Relaxed structures from a DFT study of atomic F adsorbed on bare Ru(10-10)

They can include metastable forms and reference structures, such as a clean host or a free molecule. Learned potentials proposed many of the starting structures, and made any amorphous part.

A slab (FRu64), relaxed in r2SCAN+rVV10 with the first 32 atoms held:
65
Lattice="10.788 0 0 -5.394 8.5036 0 0 0 25" pbc="T T F"
Ru 0 1.063 5
Ru 2.697 1.063 5
Ru 5.394 1.063 5
Ru 8.091 1.063 5
Ru -2.697 5.315 5
Ru 0 5.315 5
Ru 2.697 5.315 5
Ru 5.394 5.315 5
Ru -1.349 3.189 5.779
Ru 1.349 3.189 5.779
Ru 4.045 3.189 5.779
Ru 6.743 3.189 5.779
Ru -4.045 7.441 5.779
Ru -1.349 7.441 5.779
Ru 1.349 7.441 5.779
Ru 4.045 7.441 5.779
Ru 1.349 1.063 7.336
Ru 4.045 1.063 7.336
Ru 6.743 1.063 7.336
Ru 9.44 1.063 7.336
Ru -1.349 5.315 7.336
Ru 1.349 5.315 7.336
Ru 4.045 5.315 7.336
Ru 6.743 5.315 7.336
Ru 0 3.189 8.114
Ru 2.697 3.189 8.114
Ru 5.394 3.189 8.114
Ru 8.091 3.189 8.114
Ru -2.697 7.441 8.114
Ru 0 7.441 8.114
Ru 2.697 7.441 8.114
Ru 5.394 7.441 8.114
Ru 0.002 1.057 9.702
Ru 2.695 1.062 9.704
Ru 5.396 1.062 9.704
Ru 8.088 1.057 9.702
Ru -2.699 5.317 9.704
Ru 0.001 5.317 9.704
Ru 2.694 5.323 9.702
Ru 5.396 5.322 9.702
Ru -1.349 3.193 10.467
Ru 1.348 3.189 10.475
Ru 4.045 3.185 10.467
Ru 6.742 3.189 10.474
Ru -4.041 7.441 10.473
Ru -1.349 7.441 10.48
Ru 1.343 7.441 10.473
Ru 4.045 7.441 10.477
Ru 1.34 1.042 12.016
Ru 6.75 1.043 12.017
Ru 4.045 1.064 12.018
Ru 9.439 1.086 11.994
Ru -1.349 5.316 12.018
Ru 1.356 5.336 12.016
Ru 4.045 5.293 11.994
Ru 6.734 5.337 12.016
Ru 0.003 3.188 12.677
Ru 2.693 3.191 12.677
Ru 5.397 3.191 12.677
Ru 8.087 3.188 12.677
Ru -2.676 7.441 12.701
Ru -0.022 7.441 12.701
Ru 2.731 7.441 12.745
Ru 5.358 7.442 12.745
F 4.047 7.44 14.394

A slab (FRu64), relaxed in rev-vdW-DF2 with the first 32 atoms held:
65
Lattice="10.8452 0 0 -5.4226 8.5487 0 0 0 25.1325" pbc="T T F"
Ru 0 1.069 5.027
Ru 2.711 1.069 5.027
Ru 5.423 1.069 5.027
Ru 8.134 1.069 5.027
Ru -2.711 5.343 5.027
Ru 0 5.343 5.027
Ru 2.711 5.343 5.027
Ru 5.423 5.343 5.027
Ru -1.356 3.206 5.81
Ru 1.356 3.206 5.81
Ru 4.066 3.206 5.81
Ru 6.779 3.206 5.81
Ru -4.066 7.48 5.81
Ru -1.356 7.48 5.81
Ru 1.356 7.48 5.81
Ru 4.066 7.48 5.81
Ru 1.356 1.069 7.375
Ru 4.066 1.069 7.375
Ru 6.779 1.069 7.375
Ru 9.49 1.069 7.375
Ru -1.356 5.343 7.375
Ru 1.356 5.343 7.375
Ru 4.066 5.343 7.375
Ru 6.779 5.343 7.375
Ru 0 3.206 8.157
Ru 2.711 3.206 8.157
Ru 5.423 3.206 8.157
Ru 8.134 3.206 8.157
Ru -2.711 7.48 8.157
Ru 0 7.48 8.157
Ru 2.711 7.48 8.157
Ru 5.423 7.48 8.157
Ru 0.001 1.063 9.748
Ru 8.132 1.063 9.748
Ru 2.709 5.35 9.749
Ru 5.424 5.35 9.748
Ru 2.709 1.067 9.75
Ru 5.424 1.067 9.75
Ru -2.714 5.346 9.75
Ru 0.002 5.346 9.75
Ru -1.356 3.211 10.516
Ru 1.355 3.206 10.524
Ru 4.067 3.202 10.516
Ru 6.778 3.206 10.523
Ru -4.065 7.481 10.526
Ru -1.356 7.481 10.53
Ru 1.353 7.481 10.527
Ru 4.066 7.481 10.528
Ru 1.348 1.05 12.075
Ru 4.066 1.07 12.077
Ru 6.785 1.051 12.075
Ru 9.489 1.094 12.052
Ru -1.356 5.343 12.077
Ru 4.066 5.319 12.052
Ru 1.362 5.362 12.075
Ru 6.77 5.363 12.075
Ru 0.004 3.206 12.743
Ru 2.707 3.207 12.743
Ru 5.426 3.207 12.743
Ru 8.13 3.206 12.743
Ru -2.69 7.481 12.765
Ru -0.023 7.481 12.765
Ru 2.744 7.481 12.805
Ru 5.388 7.481 12.805
F 4.069 7.479 14.469

A slab (FRu64), relaxed in vdW-DF2 with the first 32 atoms held:
65
Lattice="11.1785 0 0 -5.5893 8.8114 0 0 0 25.905" pbc="T T F"
Ru 0 1.101 5.181
Ru 2.795 1.101 5.181
Ru 5.589 1.101 5.181
Ru 8.384 1.101 5.181
Ru -2.795 5.507 5.181
Ru 0 5.507 5.181
Ru 2.795 5.507 5.181
Ru 5.589 5.507 5.181
Ru -1.398 3.304 5.988
Ru 1.398 3.304 5.988
Ru 4.191 3.304 5.988
Ru 6.987 3.304 5.988
Ru -4.191 7.71 5.988
Ru -1.398 7.71 5.988
Ru 1.398 7.71 5.988
Ru 4.191 7.71 5.988
Ru 1.398 1.101 7.602
Ru 4.191 1.101 7.602
Ru 6.987 1.101 7.602
Ru 9.782 1.101 7.602
Ru -1.398 5.507 7.602
Ru 1.398 5.507 7.602
Ru 4.191 5.507 7.602
Ru 6.987 5.507 7.602
Ru 0 3.304 8.408
Ru 2.795 3.304 8.408
Ru 5.589 3.304 8.408
Ru 8.384 3.304 8.408
Ru -2.795 7.71 8.408
Ru 0 7.71 8.408
Ru 2.795 7.71 8.408
Ru 5.589 7.71 8.408
Ru 0.001 1.095 10.05
Ru 8.382 1.096 10.05
Ru 2.792 5.515 10.05
Ru 5.591 5.515 10.049
Ru 2.792 1.099 10.051
Ru 5.592 1.099 10.051
Ru -2.798 5.511 10.051
Ru 0.002 5.511 10.051
Ru -1.397 3.311 10.837
Ru 1.397 3.305 10.846
Ru 4.192 3.299 10.837
Ru 6.986 3.305 10.845
Ru -4.191 7.711 10.851
Ru -1.398 7.711 10.852
Ru 1.395 7.711 10.852
Ru 4.191 7.711 10.851
Ru 9.781 1.132 12.428
Ru 4.191 5.478 12.428
Ru 1.389 1.081 12.455
Ru 4.191 1.103 12.458
Ru 6.993 1.081 12.455
Ru -1.398 5.508 12.458
Ru 1.404 5.529 12.455
Ru 6.979 5.529 12.455
Ru 0.005 3.305 13.133
Ru 2.789 3.305 13.133
Ru 5.594 3.305 13.133
Ru 8.378 3.305 13.133
Ru -2.773 7.711 13.157
Ru -0.023 7.711 13.157
Ru 2.816 7.711 13.204
Ru 5.566 7.711 13.204
F 4.194 7.709 14.897

A slab (FRu64), relaxed in RPBE with the first 32 atoms held:
65
Lattice="10.939 0 0 -5.4695 8.6226 0 0 0 25.35" pbc="T T F"
Ru 0 1.078 5.07
Ru 2.735 1.078 5.07
Ru 5.47 1.078 5.07
Ru 8.204 1.078 5.07
Ru -2.735 5.389 5.07
Ru 0 5.389 5.07
Ru 2.735 5.389 5.07
Ru 5.47 5.389 5.07
Ru -1.368 3.234 5.86
Ru 1.368 3.234 5.86
Ru 4.102 3.234 5.86
Ru 6.837 3.234 5.86
Ru -4.102 7.545 5.86
Ru -1.368 7.545 5.86
Ru 1.368 7.545 5.86
Ru 4.102 7.545 5.86
Ru 1.368 1.078 7.439
Ru 4.102 1.078 7.439
Ru 6.837 1.078 7.439
Ru 9.572 1.078 7.439
Ru -1.368 5.389 7.439
Ru 1.368 5.389 7.439
Ru 4.102 5.389 7.439
Ru 6.837 5.389 7.439
Ru 0 3.234 8.228
Ru 2.735 3.234 8.228
Ru 5.47 3.234 8.228
Ru 8.204 3.234 8.228
Ru -2.735 7.545 8.228
Ru 0 7.545 8.228
Ru 2.735 7.545 8.228
Ru 5.47 7.545 8.228
Ru 0.002 1.072 9.834
Ru 2.732 1.076 9.836
Ru 5.472 1.076 9.836
Ru 8.202 1.072 9.835
Ru -2.738 5.393 9.836
Ru 0.002 5.393 9.836
Ru 2.732 5.397 9.835
Ru 5.471 5.396 9.834
Ru -1.368 3.239 10.609
Ru 1.367 3.234 10.617
Ru 4.102 3.229 10.609
Ru 6.837 3.234 10.617
Ru -4.101 7.545 10.621
Ru -1.368 7.545 10.623
Ru 1.365 7.545 10.621
Ru 4.102 7.545 10.622
Ru 1.359 1.058 12.18
Ru 4.101 1.079 12.182
Ru 6.844 1.059 12.18
Ru 9.571 1.103 12.156
Ru -1.368 5.39 12.182
Ru 1.374 5.409 12.18
Ru 4.102 5.365 12.156
Ru 6.829 5.41 12.18
Ru 0.003 3.233 12.848
Ru 2.731 3.235 12.848
Ru 5.473 3.235 12.848
Ru 8.2 3.233 12.848
Ru -2.711 7.545 12.872
Ru -0.025 7.545 12.871
Ru 2.771 7.545 12.915
Ru 5.431 7.546 12.915
F 4.104 7.544 14.615
